Relaxed structures from a DFT study of interstitial H next to interstitial H in BAs (F-43m)

They can include metastable forms and reference structures, such as a clean host or a free molecule. Learned potentials proposed many of the starting structures, and made any amorphous part.

A periodic cell (As128B128H2), relaxed in HSE06:
258
Lattice="-9.5423 9.5423 9.5423 9.5423 -9.5423 9.5423 9.5423 9.5423 -9.5423" pbc="T T T"
B 9.538 7.161 -7.16
B 7.155 9.544 -7.155
As 10.734 8.349 -5.964
As 5.962 13.12 -5.962
B 9.538 4.776 -4.77
B 7.155 7.157 -4.774
B 4.769 9.544 -4.77
B 9.541 9.541 -4.772
B 4.767 14.31 -4.769
As 5.965 5.962 -3.58
As 10.736 5.966 -3.575
As 3.578 8.349 -3.578
As 8.35 8.348 -3.58
As 5.964 10.734 -3.579
As 3.575 13.119 -3.576
As 13.163 3.584 -3.535
B 4.77 2.384 -2.383
B 9.543 2.384 -2.377
B 14.338 2.386 -2.36
B 2.387 4.768 -2.388
B 7.158 4.769 -2.387
B 11.934 4.774 -2.377
B 4.772 7.155 -2.387
B 9.544 7.157 -2.383
B 2.385 9.542 -2.385
B 7.159 9.54 -2.388
B 4.772 11.926 -2.386
As 3.577 1.192 -1.191
As 8.347 1.19 -1.189
As 13.124 1.195 -1.186
As 1.194 3.578 -1.193
As 5.965 3.576 -1.194
As 10.737 3.58 -1.189
As 3.58 5.958 -1.197
As 8.352 5.962 -1.194
As 1.193 8.346 -1.195
As 5.969 8.347 -1.197
As 3.581 10.734 -1.195
As 5.962 13.118 -1.191
As 3.576 15.505 -1.191
B 0 0.002 -0.001
B 4.767 -0.002 0.003
B 9.54 -0.001 0.003
B 14.311 0.005 0.004
B 2.385 2.385 0
B 7.156 2.383 0.002
B 11.928 2.387 0.003
B 0.002 4.77 0
B 4.774 4.767 -0.001
B 9.544 4.771 0.002
B 2.392 7.148 -0.003
B 7.16 7.153 -0.001
B 4.779 9.536 -0.003
B 2.386 11.931 -0.004
B 4.769 14.311 0.002
B 2.382 16.699 -0.001
As 3.575 -1.195 1.195
As 8.348 -1.194 1.195
As 13.107 -1.18 1.194
As 17.888 -1.187 1.19
As 1.192 1.193 1.193
As 5.962 1.191 1.194
As 10.732 1.195 1.194
As 15.507 1.195 1.196
As -1.189 3.579 1.197
As 3.579 3.576 1.192
As 8.353 3.574 1.193
As 13.121 3.58 1.195
As 5.978 5.949 1.192
As 1.194 5.961 1.191
As 10.736 5.965 1.194
As -1.191 8.349 1.196
As 3.621 8.307 1.187
As 8.351 8.348 1.192
As 1.261 10.666 1.166
As 5.966 10.733 1.191
As 3.578 13.118 1.196
As 1.183 15.509 1.189
H -0.504 12.431 1.883
B 4.772 -2.385 2.388
B 9.541 -2.385 2.388
B 14.289 -2.362 2.387
B 2.384 -0.001 2.385
B 7.156 0 2.387
B 11.92 0.007 2.388
B 0 2.385 2.386
B 4.77 2.383 2.385
B 9.542 2.385 2.386
B 14.312 2.386 2.388
B -2.386 4.77 2.388
B 2.386 4.768 2.384
B 7.165 4.762 2.385
B 11.927 4.771 2.387
B 0.001 7.148 2.387
B 4.796 7.131 2.385
B 9.544 7.157 2.385
B 2.447 9.48 2.366
B 7.159 9.541 2.384
B 4.779 11.926 2.387
B 2.386 14.318 2.383
B 0.459 11.468 2.845
H 1.139 10.788 3.525
As 3.581 -3.576 3.58
As 8.35 -3.577 3.58
As 13.116 -3.575 3.579
As 5.965 -1.192 3.579
As 10.733 -1.191 3.58
As 15.502 -1.189 3.579
As -1.193 1.193 3.579
As 3.576 1.191 3.577
As 8.349 1.193 3.579
As 13.118 1.194 3.58
As 1.189 3.577 3.576
As 5.964 3.576 3.576
As 10.735 3.578 3.579
As -1.195 5.961 3.581
As 3.582 5.957 3.576
As 8.352 5.963 3.576
As 13.12 5.963 3.579
As -3.581 8.346 3.58
As 1.196 8.329 3.583
As 5.97 8.345 3.576
As -1.221 10.666 3.648
As 3.598 10.731 3.583
As 1.261 13.148 3.648
As -1.197 15.509 3.569
B 4.779 -4.768 4.778
B 9.543 -4.771 4.772
B 14.313 -4.77 4.768
B 2.385 -2.386 4.771
B 7.159 -2.382 4.774
B 11.925 -2.384 4.773
B 4.769 -0.001 4.769
B 9.541 0.001 4.773
B -2.386 2.385 4.772
B 2.378 2.384 4.764
B 7.155 2.384 4.769
B 11.926 2.386 4.773
B -0.002 4.768 4.772
B 4.769 4.767 4.766
B 9.543 4.772 4.769
B -2.389 7.148 4.778
B 2.387 7.145 4.774
B 7.16 7.158 4.766
B -4.772 9.542 4.771
B -0.021 9.48 4.833
B 4.782 9.54 4.774
B -2.391 11.931 4.772
B 2.447 11.948 4.833
As 8.351 -5.963 5.965
As 5.969 -3.574 5.967
As 10.735 -3.58 5.964
As 3.578 -1.193 5.964
As 8.351 -1.19 5.966
As 1.19 1.191 5.962
As 5.96 1.193 5.96
As 10.734 1.194 5.965
As -1.195 3.576 5.965
As 3.565 3.577 5.951
As 8.346 3.581 5.959
As -3.584 5.958 5.967
As 1.19 5.957 5.968
As 5.957 5.97 5.953
As 10.735 5.967 5.96
As -5.964 8.349 5.964
As -1.2 8.306 6.007
As 3.576 8.351 5.962
As 8.35 8.363 5.951
As -3.581 10.734 5.968
As 1.196 10.731 5.984
As 5.97 10.738 5.968
As -5.963 13.119 5.962
As -1.191 13.118 5.965
B 4.747 2.384 7.134
B 7.147 4.78 7.141
B 9.543 7.18 7.134
B 9.544 -7.156 7.156
B 7.16 -4.77 7.16
B 4.772 -2.384 7.159
B 9.544 -2.388 7.156
B 2.383 -0.001 7.156
B 7.155 0.003 7.157
B -0.001 2.383 7.156
B 9.538 2.389 7.153
B -2.388 4.767 7.16
B 2.38 4.767 7.155
B 11.924 4.773 7.157
B -0.001 7.131 7.183
B -4.774 7.155 7.159
B 4.767 7.16 7.154
B -7.156 9.544 7.156
B -2.389 9.536 7.165
B 2.387 9.54 7.168
B 7.16 9.547 7.155
As -1.193 1.191 8.349
As 3.574 1.193 8.346
As 8.345 1.202 8.347
As 5.921 3.588 8.308
As 10.725 3.582 8.347
As 3.567 5.97 8.344
As 8.339 6.006 8.308
As 5.957 8.36 8.344
As 8.352 -8.347 8.351
As 5.978 -5.963 8.365
As 3.58 -3.574 8.356
As 8.352 -3.577 8.352
As 1.193 -1.192 8.351
As 5.965 -1.191 8.351
As 1.19 3.576 8.351
As -1.195 5.949 8.365
As -3.584 8.347 8.355
As 1.19 8.345 8.356
B 4.774 -4.77 9.546
B 2.387 -2.382 9.546
B 7.158 -2.384 9.545
B 0 0 9.543
B 4.771 0.003 9.541
B 9.538 -0.001 9.538
B -2.385 2.383 9.542
B 2.383 2.384 9.541
B 7.1 2.398 9.486
B 4.754 4.78 9.534
B 9.53 4.827 9.486
B -2.388 7.153 9.546
B 2.38 7.159 9.546
B 7.147 7.173 9.534
B 7.165 -7.156 9.551
B -0.002 4.762 9.551
As 8.179 3.749 10.565
As 5.965 -3.577 10.738
As 3.579 -1.19 10.737
As 1.192 1.192 10.736
As 5.96 1.202 10.731
As -1.194 3.574 10.74
As 3.572 3.581 10.732
As -3.58 5.962 10.738
As 1.19 5.963 10.738
As 5.921 6.006 10.726
B 4.77 -2.388 11.93
B 2.386 0.001 11.928
B 7.152 -0.001 11.925
B 0 2.385 11.929
B 4.766 2.389 11.924
B -2.385 4.771 11.931
B 2.383 4.772 11.929
B 7.1 4.827 11.916
As 1.193 -1.191 13.119
As -1.192 1.195 13.118
As 3.578 1.194 13.12
As -3.576 3.58 13.123
As 1.192 3.578 13.121
As 5.96 3.582 13.112
B 2.386 -2.384 14.312
B 0.001 0.007 14.307
B -2.383 2.387 14.315
B 2.386 2.386 14.312
As 1.193 1.194 15.505
As 1.192 -1.189 17.889

A periodic cell (As128B128H2), relaxed in DD-r2SCAN (10.7% exact exchange):
258
Lattice="-9.5466 9.5466 9.5466 9.5466 -9.5466 9.5466 9.5466 9.5466 -9.5466" pbc="T T T"
B 9.542 7.164 -7.164
B 7.158 9.549 -7.159
As 5.965 13.126 -5.965
B 9.543 4.778 -4.772
B 7.158 7.16 -4.776
B 4.771 9.549 -4.772
B 9.545 9.545 -4.775
B 4.769 14.317 -4.771
As 5.968 5.965 -3.582
As 10.741 5.969 -3.576
As 3.579 8.353 -3.58
As 8.354 8.352 -3.582
As 5.967 10.739 -3.58
As 3.577 13.125 -3.578
As 13.169 3.587 -3.537
B 4.772 2.385 -2.384
B 9.548 2.385 -2.378
B 14.344 2.388 -2.361
B 2.388 4.77 -2.39
B 7.161 4.771 -2.388
B 11.939 4.776 -2.378
B 4.774 7.158 -2.389
B 9.548 7.161 -2.384
B 2.386 9.547 -2.387
B 7.162 9.545 -2.39
B 4.775 11.931 -2.387
As 3.579 1.193 -1.192
As 8.351 1.191 -1.19
As 13.13 1.196 -1.187
As 1.194 3.579 -1.194
As 5.968 3.577 -1.194
As 10.742 3.582 -1.19
As 3.582 5.961 -1.198
As 8.355 5.965 -1.194
As 1.194 8.35 -1.196
As 5.972 8.351 -1.198
As 3.583 10.739 -1.196
As 5.965 13.124 -1.191
As 3.577 15.512 -1.192
B 0 0.002 -0.001
B 4.769 -0.002 0.003
B 9.544 -0.001 0.003
B 14.317 0.005 0.004
B 2.386 2.386 0
B 7.159 2.384 0.001
B 11.933 2.389 0.003
B 0.002 4.772 0
B 4.776 4.769 -0.001
B 9.548 4.774 0.001
B 2.393 7.152 -0.003
B 7.163 7.157 -0.001
B 4.781 9.54 -0.003
B 2.387 11.936 -0.005
B 4.771 14.318 0.002
B 2.383 16.707 -0.001
As 3.577 -1.195 1.195
As 8.351 -1.194 1.196
As 13.113 -1.18 1.194
As 17.896 -1.188 1.19
As 1.193 1.194 1.194
As 5.965 1.192 1.194
As 10.737 1.196 1.195
As 15.514 1.196 1.196
As -1.19 3.58 1.198
As 3.58 3.578 1.192
As 8.357 3.576 1.193
As 13.127 3.581 1.196
As 1.195 5.963 1.192
As 5.981 5.952 1.192
As 10.741 5.968 1.194
As 3.622 8.311 1.187
As -1.191 8.353 1.196
As 8.355 8.352 1.192
As 1.261 10.672 1.165
As 5.969 10.738 1.192
As 3.58 13.124 1.196
As 1.183 15.516 1.19
H -0.504 12.437 1.884
B 4.775 -2.386 2.389
B 9.545 -2.386 2.389
B 14.296 -2.363 2.388
B 2.385 -0.001 2.386
B 7.159 0 2.388
B 11.925 0.007 2.388
B 0 2.386 2.387
B 4.772 2.385 2.386
B 9.546 2.386 2.387
B 14.319 2.388 2.389
B -2.388 4.772 2.389
B 2.387 4.77 2.385
B 7.168 4.765 2.386
B 11.933 4.773 2.388
B 4.798 7.135 2.386
B 0.001 7.152 2.389
B 9.548 7.161 2.386
B 2.448 9.485 2.365
B 7.162 9.546 2.385
B 4.781 11.932 2.389
B 2.387 14.325 2.384
B 0.452 11.481 2.839
H 1.128 10.805 3.515
As 3.583 -3.577 3.581
As 8.353 -3.579 3.582
As 13.122 -3.576 3.58
As 1.192 -1.194 3.579
As 5.967 -1.193 3.581
As 10.738 -1.191 3.581
As 15.509 -1.189 3.58
As -1.194 1.194 3.58
As 3.577 1.192 3.578
As 8.353 1.193 3.58
As 13.124 1.195 3.581
As 1.19 3.579 3.578
As 5.967 3.577 3.578
As 10.739 3.58 3.58
As -1.196 5.963 3.582
As 3.583 5.96 3.577
As 8.355 5.966 3.578
As 13.125 5.965 3.581
As -3.583 8.35 3.581
As 1.197 8.333 3.584
As 5.972 8.349 3.577
As -1.223 10.672 3.649
As 3.6 10.736 3.584
As 1.261 13.155 3.649
As -1.198 15.516 3.571
B 4.781 -4.77 4.78
B 9.547 -4.773 4.773
B 14.319 -4.772 4.77
B 2.386 -2.387 4.773
B 7.162 -2.383 4.776
B 11.931 -2.385 4.775
B 4.771 -0.001 4.771
B 9.545 0.001 4.775
B -2.387 2.386 4.773
B 2.379 2.385 4.766
B 7.158 2.386 4.771
B 11.931 2.387 4.775
B -0.003 4.77 4.774
B 4.771 4.77 4.768
B 9.547 4.775 4.771
B 2.388 7.149 4.776
B -2.39 7.152 4.78
B 7.163 7.162 4.768
B -4.774 9.547 4.773
B -0.022 9.485 4.835
B 4.784 9.545 4.776
B -2.392 11.936 4.774
B 2.448 11.955 4.835
As 8.355 -5.965 5.968
As 5.972 -3.575 5.969
As 10.74 -3.581 5.966
As 3.579 -1.193 5.967
As 8.354 -1.191 5.969
As 1.191 1.192 5.965
As 5.962 1.193 5.963
As 10.738 1.194 5.967
As -1.195 3.578 5.968
As 3.566 3.579 5.954
As 8.35 3.583 5.961
As -3.585 5.961 5.969
As 1.19 5.96 5.971
As 5.96 5.973 5.956
As 10.739 5.97 5.963
As -1.201 8.311 6.009
As -5.967 8.353 5.967
As 3.577 8.355 5.965
As 8.354 8.366 5.954
As -3.583 10.739 5.971
As 1.197 10.736 5.988
As 5.972 10.743 5.971
As -5.966 13.125 5.964
As -1.191 13.124 5.967
B 4.749 2.386 7.137
B 7.15 4.782 7.144
B 9.547 7.183 7.137
B 9.548 -7.159 7.16
B 7.163 -4.772 7.163
B 4.774 -2.384 7.162
B 9.548 -2.389 7.159
B 2.384 -0.001 7.159
B 7.158 0.003 7.16
B -0.002 2.385 7.16
B 9.542 2.391 7.156
B -2.389 4.769 7.163
B 2.381 4.77 7.158
B 11.929 4.775 7.16
B -0.002 7.135 7.185
B -4.776 7.158 7.162
B 4.769 7.164 7.157
B -7.159 9.549 7.159
B -2.39 9.54 7.169
B 2.388 9.545 7.171
B 7.163 9.552 7.158
As 3.575 1.193 8.35
As 5.924 3.59 8.312
As 3.568 5.973 8.348
As 8.343 6.008 8.312
As 5.96 8.364 8.348
As 8.355 -8.351 8.354
As 5.981 -5.965 8.368
As 3.582 -3.575 8.359
As 8.355 -3.579 8.355
As 1.193 -1.193 8.355
As 5.968 -1.191 8.355
As -1.193 1.192 8.352
As 8.349 1.203 8.351
As 1.19 3.577 8.354
As 10.73 3.584 8.351
As -1.195 5.952 8.368
As 1.19 8.349 8.36
As -3.585 8.351 8.359
B 2.388 -2.383 9.55
B 7.161 -2.385 9.549
B 0 0 9.547
B 4.773 0.003 9.545
B 9.543 -0.001 9.542
B -2.386 2.384 9.547
B 2.384 2.386 9.545
B 7.104 2.399 9.491
B 4.756 4.782 9.538
B 9.533 4.829 9.491
B 7.15 7.176 9.538
B 7.168 -7.159 9.555
B 4.776 -4.772 9.551
B -0.002 4.765 9.555
B -2.389 7.157 9.551
B 2.381 7.162 9.551
As 8.183 3.749 10.571
As 5.968 -3.579 10.743
As 3.581 -1.191 10.742
As 1.193 1.193 10.74
As 5.963 1.203 10.736
As -1.194 3.576 10.744
As 3.574 3.583 10.737
As -3.582 5.965 10.743
As 1.19 5.966 10.743
As 5.924 6.008 10.731
B 4.772 -2.389 11.935
B 2.387 0.001 11.933
B 7.154 -0.001 11.93
B 0 2.386 11.934
B 4.768 2.391 11.93
B -2.386 4.774 11.936
B 2.384 4.775 11.934
B 7.104 4.829 11.921
As 1.194 -1.191 13.125
As -1.193 1.196 13.124
As 3.58 1.194 13.126
As -3.577 3.582 13.129
As 1.193 3.58 13.127
As 5.963 3.584 13.117
B 2.387 -2.385 14.318
B 0.001 0.007 14.313
B -2.384 2.389 14.321
B 2.387 2.387 14.319
As 1.194 1.195 15.512
As 1.193 -1.189 17.897

A periodic cell (As128B128H2), relaxed in r2SCAN:
258
Lattice="-9.569 9.569 9.569 9.569 -9.569 9.569 9.569 9.569 -9.569" pbc="T T T"
B 9.564 7.181 -7.18
B 7.174 9.571 -7.175
As 10.763 8.373 -5.981
As 5.978 13.157 -5.979
B 9.565 4.79 -4.783
B 7.174 7.177 -4.787
B 4.782 9.571 -4.783
B 9.567 9.568 -4.785
B 7.175 11.96 -4.784
As 8.374 3.586 -3.588
As 5.981 5.979 -3.59
As 10.765 5.984 -3.584
As 3.587 8.373 -3.588
As 8.373 8.371 -3.59
As 5.981 10.765 -3.589
As 3.585 13.156 -3.586
As 13.198 3.595 -3.546
B 4.782 2.39 -2.39
B 9.569 2.391 -2.383
B 14.377 2.394 -2.367
B 7.177 4.783 -2.393
B 11.967 4.788 -2.383
B 4.785 7.175 -2.394
B 9.57 7.178 -2.39
B 2.391 9.569 -2.392
B 7.178 9.567 -2.395
B 4.785 11.959 -2.393
As 3.586 1.196 -1.194
As 8.37 1.194 -1.192
As 13.16 1.199 -1.189
As 1.196 3.588 -1.197
As 5.981 3.586 -1.197
As 10.766 3.59 -1.192
As 3.589 5.975 -1.2
As 8.374 5.979 -1.197
As 5.985 8.371 -1.2
As 3.591 10.764 -1.199
As 8.372 10.764 -1.197
As 5.978 13.155 -1.194
As 3.585 15.548 -1.194
B 0 0.002 -0.001
B 4.78 -0.002 0.003
B 9.566 -0.001 0.003
B 14.35 0.005 0.004
B 2.391 2.391 0
B 7.175 2.39 0.002
B 11.961 2.394 0.003
B 0.001 4.783 0
B 4.786 4.781 -0.001
B 9.57 4.785 0.002
B 2.398 7.168 -0.003
B 7.179 7.174 -0.001
B 4.792 9.562 -0.003
B 2.392 11.964 -0.005
B 7.177 11.959 0
B 4.782 14.352 0.002
B 2.388 16.746 -0.001
As 3.585 -1.198 1.198
As 8.37 -1.197 1.199
As 13.143 -1.183 1.197
As 17.937 -1.191 1.194
As 1.195 1.196 1.197
As 5.978 1.195 1.197
As 10.761 1.199 1.198
As 15.549 1.199 1.199
As -1.193 3.589 1.201
As 3.588 3.586 1.195
As 8.376 3.584 1.196
As 13.157 3.59 1.199
As 1.197 5.977 1.195
As 5.994 5.966 1.195
As 10.765 5.982 1.197
As 3.629 8.331 1.19
As -1.195 8.373 1.199
As 8.374 8.372 1.195
As 1.264 10.696 1.167
As 5.983 10.763 1.195
As 3.587 13.155 1.199
As 1.185 15.553 1.193
H -0.501 12.46 1.894
B 4.785 -2.391 2.395
B 9.567 -2.392 2.395
B 14.329 -2.369 2.394
B 2.39 -0.001 2.392
B 7.175 0 2.394
B 11.953 0.007 2.394
B -0.001 2.392 2.393
B 4.783 2.39 2.392
B 9.568 2.392 2.393
B 14.352 2.393 2.395
B -2.394 4.783 2.395
B 2.392 4.782 2.391
B 7.184 4.776 2.391
B 11.96 4.785 2.394
B 0 7.168 2.394
B 4.808 7.152 2.391
B 9.57 7.177 2.392
B 2.453 9.508 2.371
B 7.178 9.568 2.391
B 4.792 11.96 2.394
B 2.392 14.359 2.39
B 0.446 11.514 2.84
H 1.125 10.835 3.519
As 3.591 -3.585 3.59
As 8.372 -3.587 3.59
As 13.152 -3.585 3.589
As 5.981 -1.195 3.589
As 10.762 -1.194 3.59
As 15.545 -1.192 3.589
As -1.197 1.196 3.589
As 3.585 1.195 3.587
As 8.372 1.196 3.589
As 13.154 1.198 3.59
As 1.192 3.587 3.586
As 5.98 3.586 3.586
As 10.764 3.588 3.589
As -1.199 5.977 3.591
As 3.591 5.974 3.586
As 8.374 5.98 3.586
As 13.155 5.979 3.589
As 1.199 8.352 3.593
As 5.986 8.369 3.586
As 3.608 10.761 3.593
As -1.201 15.553 3.579
As -1.227 10.696 3.658
As 1.264 13.187 3.658
B 4.792 -4.781 4.792
B 9.569 -4.784 4.785
B 14.352 -4.783 4.782
B 2.391 -2.392 4.785
B 7.178 -2.389 4.787
B 11.958 -2.391 4.786
B 4.782 -0.001 4.783
B 9.567 0.001 4.786
B 2.384 2.391 4.778
B 7.174 2.391 4.783
B 11.959 2.393 4.786
B -0.003 4.782 4.786
B 4.781 4.781 4.78
B 9.569 4.786 4.783
B 14.349 4.782 4.787
B -2.397 7.168 4.792
B 2.393 7.166 4.787
B 7.179 7.179 4.78
B -0.023 9.508 4.847
B -4.786 9.569 4.785
B 4.794 9.567 4.787
B -2.399 11.964 4.786
B 2.453 11.983 4.847
As 8.374 -5.979 5.982
As 5.985 -3.583 5.983
As 10.764 -3.59 5.98
As 3.587 -1.196 5.981
As 8.373 -1.194 5.983
As 1.193 1.195 5.979
As 5.976 1.196 5.977
As 10.763 1.197 5.981
As -1.199 3.586 5.982
As 3.574 3.588 5.968
As 8.369 3.592 5.976
As -3.594 5.975 5.983
As 1.192 5.974 5.985
As 5.973 5.987 5.97
As 10.764 5.984 5.977
As -1.204 8.331 6.023
As -5.982 8.373 5.981
As 3.585 8.375 5.979
As 8.372 8.386 5.968
As -3.593 10.764 5.985
As 1.199 10.761 6.002
As 5.986 10.768 5.985
As -5.98 13.156 5.979
B 9.57 -7.176 7.177
B 7.179 -4.783 7.18
B 11.962 -4.787 7.174
B 4.785 -2.39 7.179
B 9.57 -2.394 7.176
B 2.389 -0.001 7.176
B 7.174 0.003 7.177
B -0.002 2.39 7.177
B 4.76 2.391 7.154
B 9.564 2.396 7.173
B -2.395 4.781 7.18
B 2.386 4.781 7.175
B 7.167 4.793 7.161
B 11.957 4.786 7.177
B -4.788 7.175 7.179
B -0.003 7.152 7.202
B 4.78 7.18 7.174
B 9.569 7.2 7.154
B -7.177 9.571 7.176
B -2.397 9.562 7.186
B 2.393 9.567 7.188
B 7.179 9.574 7.175
As 5.938 3.598 8.332
As 8.362 6.022 8.332
As 8.374 -8.37 8.374
As 5.994 -5.979 8.388
As 3.589 -3.583 8.379
As 8.374 -3.587 8.375
As 1.195 -1.195 8.375
As 5.981 -1.194 8.375
As 10.765 -1.2 8.37
As 3.583 1.196 8.37
As 8.368 1.206 8.37
As 1.192 3.586 8.374
As 10.754 3.592 8.37
As -1.199 5.966 8.388
As 3.576 5.987 8.367
As -3.594 8.371 8.379
As 1.192 8.369 8.38
As 5.973 8.384 8.367
B 7.12 2.405 9.514
B 9.555 4.84 9.514
B 7.184 -7.175 9.578
B 4.786 -4.783 9.573
B 2.393 -2.389 9.572
B 7.177 -2.39 9.571
B 0 0 9.569
B 4.783 0.003 9.568
B 9.565 -0.001 9.564
B 2.389 2.391 9.568
B -0.003 4.776 9.578
B 4.767 4.793 9.561
B -2.395 7.174 9.573
B 2.386 7.179 9.573
B 7.167 7.193 9.561
As 8.203 3.757 10.597
As 5.981 -3.587 10.768
As 3.589 -1.194 10.767
As 1.195 1.196 10.766
As 5.976 1.206 10.762
As -1.198 3.584 10.77
As 3.582 3.592 10.762
As -3.591 5.979 10.768
As 1.192 5.98 10.768
As 5.938 6.022 10.756
B 7.12 4.84 11.949
B 4.782 -2.394 11.964
B 2.392 0.001 11.961
B 7.17 -0.001 11.959
B -0.001 2.392 11.962
B 4.779 2.396 11.958
B -2.392 4.785 11.964
B 2.389 4.786 11.963
As 5.976 3.592 13.148
As 1.196 -1.194 13.156
As 5.976 -1.2 13.159
As -1.196 1.199 13.155
As 3.587 1.197 13.157
As -3.586 3.59 13.16
As 1.195 3.588 13.158
B 0 0.007 14.347
B 2.392 -2.391 14.352
B -2.391 2.394 14.355
B 2.392 2.393 14.353
As 1.196 1.198 15.548
As 1.195 -1.192 17.939
